Relaxed structures from a DFT study of SiH(NMe2)3 adsorbed on bare Ru(0001)

They can include metastable forms and reference structures, such as a clean host or a free molecule. Learned potentials proposed many of the starting structures, and made any amorphous part.

A slab (C6H19N3Ru64Si), relaxed in rev-vdW-DF2 with the first 32 atoms held:
93
Lattice="10.8452 0 0 -5.4226 9.3922 0 0 0 27.1431" pbc="T T F"
Ru 0 1.565 5.026
Ru 2.711 1.565 5.026
Ru 5.423 1.565 5.026
Ru 8.134 1.565 5.026
Ru -1.356 3.914 5.026
Ru 1.356 3.914 5.026
Ru 4.066 3.914 5.026
Ru 6.779 3.914 5.026
Ru -2.711 6.262 5.026
Ru 0 6.262 5.026
Ru 2.711 6.262 5.026
Ru 5.423 6.262 5.026
Ru -4.066 8.609 5.026
Ru -1.356 8.609 5.026
Ru 1.356 8.609 5.026
Ru 4.066 8.609 5.026
Ru 1.356 0.783 7.164
Ru 4.066 0.783 7.164
Ru 6.779 0.783 7.164
Ru 9.49 0.783 7.164
Ru 0 3.131 7.164
Ru 2.711 3.131 7.164
Ru 5.423 3.131 7.164
Ru 8.134 3.131 7.164
Ru -1.356 5.479 7.164
Ru 1.356 5.479 7.164
Ru 4.066 5.479 7.164
Ru 6.779 5.479 7.164
Ru -2.711 7.827 7.164
Ru 0 7.827 7.164
Ru 2.711 7.827 7.164
Ru 5.423 7.827 7.164
Ru 0.007 1.554 9.293
Ru 2.722 1.563 9.274
Ru 5.434 1.561 9.287
Ru 8.138 1.559 9.293
Ru -1.347 3.909 9.291
Ru 1.363 3.902 9.293
Ru 4.07 3.909 9.295
Ru 6.789 3.915 9.304
Ru -2.704 6.258 9.286
Ru 0.007 6.255 9.286
Ru 2.719 6.262 9.29
Ru 5.425 6.258 9.294
Ru -4.066 8.605 9.298
Ru -1.355 8.608 9.294
Ru 1.369 8.603 9.288
Ru 4.082 8.61 9.305
Ru 6.739 0.777 11.338
Ru 8.115 3.152 11.338
Ru 4.052 5.441 11.346
Ru -1.348 5.485 11.344
Ru 6.786 5.456 11.342
Ru 2.683 7.807 11.337
Ru 4.103 0.786 11.361
Ru 9.445 0.827 11.436
Ru 2.711 3.143 11.355
Ru 5.425 3.133 11.352
Ru 0.035 3.162 11.351
Ru 1.356 5.482 11.351
Ru -2.658 7.796 11.357
Ru 0.018 7.814 11.353
Ru 5.431 7.77 11.438
Ru 1.328 0.784 11.461
H 2.704 0.073 12.412
Si 0.291 0.251 13.53
N 9.446 0.995 13.664
H -0.341 2.865 13.742
N 5.545 7.803 13.682
H 8.716 2.986 13.847
H 3.471 7.307 13.846
H 6.857 6.153 13.936
H -3.161 7.739 13.852
H 2.526 8.88 13.915
H 2.618 1.876 14.023
H 7.409 1.146 14.177
C -1.25 2.385 14.152
H 4.596 5.984 14.158
C -4.054 7.217 14.23
C 8.251 0.449 14.339
C 4.432 7.066 14.312
N 1.125 0.741 14.977
C 2.273 1.625 15.035
H -1.172 2.4 15.256
H -4.051 7.284 15.334
H 8.418 0.348 15.428
H 4.382 7.261 15.4
H 3.115 1.151 15.578
H 2.025 2.572 15.558
H 5.151 9.15 16.224
C 0.616 0.402 16.292
H 0.331 1.308 16.866
H -4.046 9.256 16.893

A slab (C6H19N3Ru64Si), relaxed in vdW-DF2 with the first 32 atoms held:
93
Lattice="11.1785 0 0 -5.5893 9.6809 0 0 0 27.9774" pbc="T T F"
Ru 0 1.613 5.181
Ru 2.795 1.613 5.181
Ru 5.589 1.613 5.181
Ru 8.384 1.613 5.181
Ru -1.398 4.034 5.181
Ru 1.398 4.034 5.181
Ru 4.191 4.034 5.181
Ru 6.987 4.034 5.181
Ru -2.795 6.455 5.181
Ru 0 6.455 5.181
Ru 2.795 6.455 5.181
Ru 5.589 6.455 5.181
Ru -4.191 8.874 5.181
Ru -1.398 8.874 5.181
Ru 1.398 8.874 5.181
Ru 4.191 8.874 5.181
Ru 1.398 0.807 7.384
Ru 4.191 0.807 7.384
Ru 6.987 0.807 7.384
Ru 9.782 0.807 7.384
Ru 0 3.227 7.384
Ru 2.795 3.227 7.384
Ru 5.589 3.227 7.384
Ru 8.384 3.227 7.384
Ru -1.398 5.647 7.384
Ru 1.398 5.647 7.384
Ru 4.191 5.647 7.384
Ru 6.987 5.647 7.384
Ru -2.795 8.068 7.384
Ru 0 8.068 7.384
Ru 2.795 8.068 7.384
Ru 5.589 8.068 7.384
Ru 0.009 1.596 9.587
Ru 2.8 1.608 9.561
Ru 5.6 1.611 9.568
Ru 8.388 1.605 9.583
Ru -1.389 4.029 9.574
Ru 1.406 4.023 9.575
Ru 4.195 4.028 9.578
Ru 6.996 4.036 9.585
Ru -2.787 6.449 9.567
Ru 0.005 6.447 9.568
Ru 2.803 6.455 9.572
Ru 5.589 6.453 9.584
Ru -4.195 8.873 9.591
Ru -1.396 8.874 9.577
Ru 1.411 8.868 9.569
Ru 4.212 8.88 9.602
Ru 4.235 0.813 11.708
Ru 6.934 0.796 11.68
Ru 2.789 3.24 11.699
Ru 5.596 3.23 11.694
Ru 0.046 3.264 11.686
Ru 8.361 3.25 11.678
Ru 4.172 5.605 11.688
Ru 6.995 5.624 11.682
Ru -1.393 5.652 11.689
Ru 1.398 5.653 11.695
Ru -2.731 8.028 11.693
Ru 2.763 8.046 11.679
Ru 0.022 8.054 11.697
Ru 9.735 0.866 11.798
Ru 5.603 8.003 11.801
Ru 1.343 0.806 11.868
H 2.798 0.073 12.732
Si 0.335 0.282 14.026
N 9.804 1.027 14.157
N 5.759 8.101 14.172
H -0.381 2.939 14.267
H -3.271 8.009 14.342
H 9.03 3.004 14.391
H 3.686 7.572 14.361
H 2.73 9.176 14.402
H 2.705 1.899 14.512
H 7.076 6.448 14.459
H 7.768 1.125 14.733
C -1.259 2.435 14.676
H 4.817 6.287 14.731
C -4.155 7.505 14.732
C 8.611 0.438 14.848
C 4.636 7.361 14.836
N 1.186 0.787 15.476
C 2.365 1.663 15.518
H -1.175 2.431 15.77
H -4.147 7.591 15.825
H 8.804 0.3 15.92
H 4.578 7.599 15.906
H 2.137 2.609 16.034
H 3.194 1.18 16.055
C 0.69 0.469 16.823
H 5.394 9.515 16.779
H 0.421 1.381 17.378
H -4.136 9.622 17.412
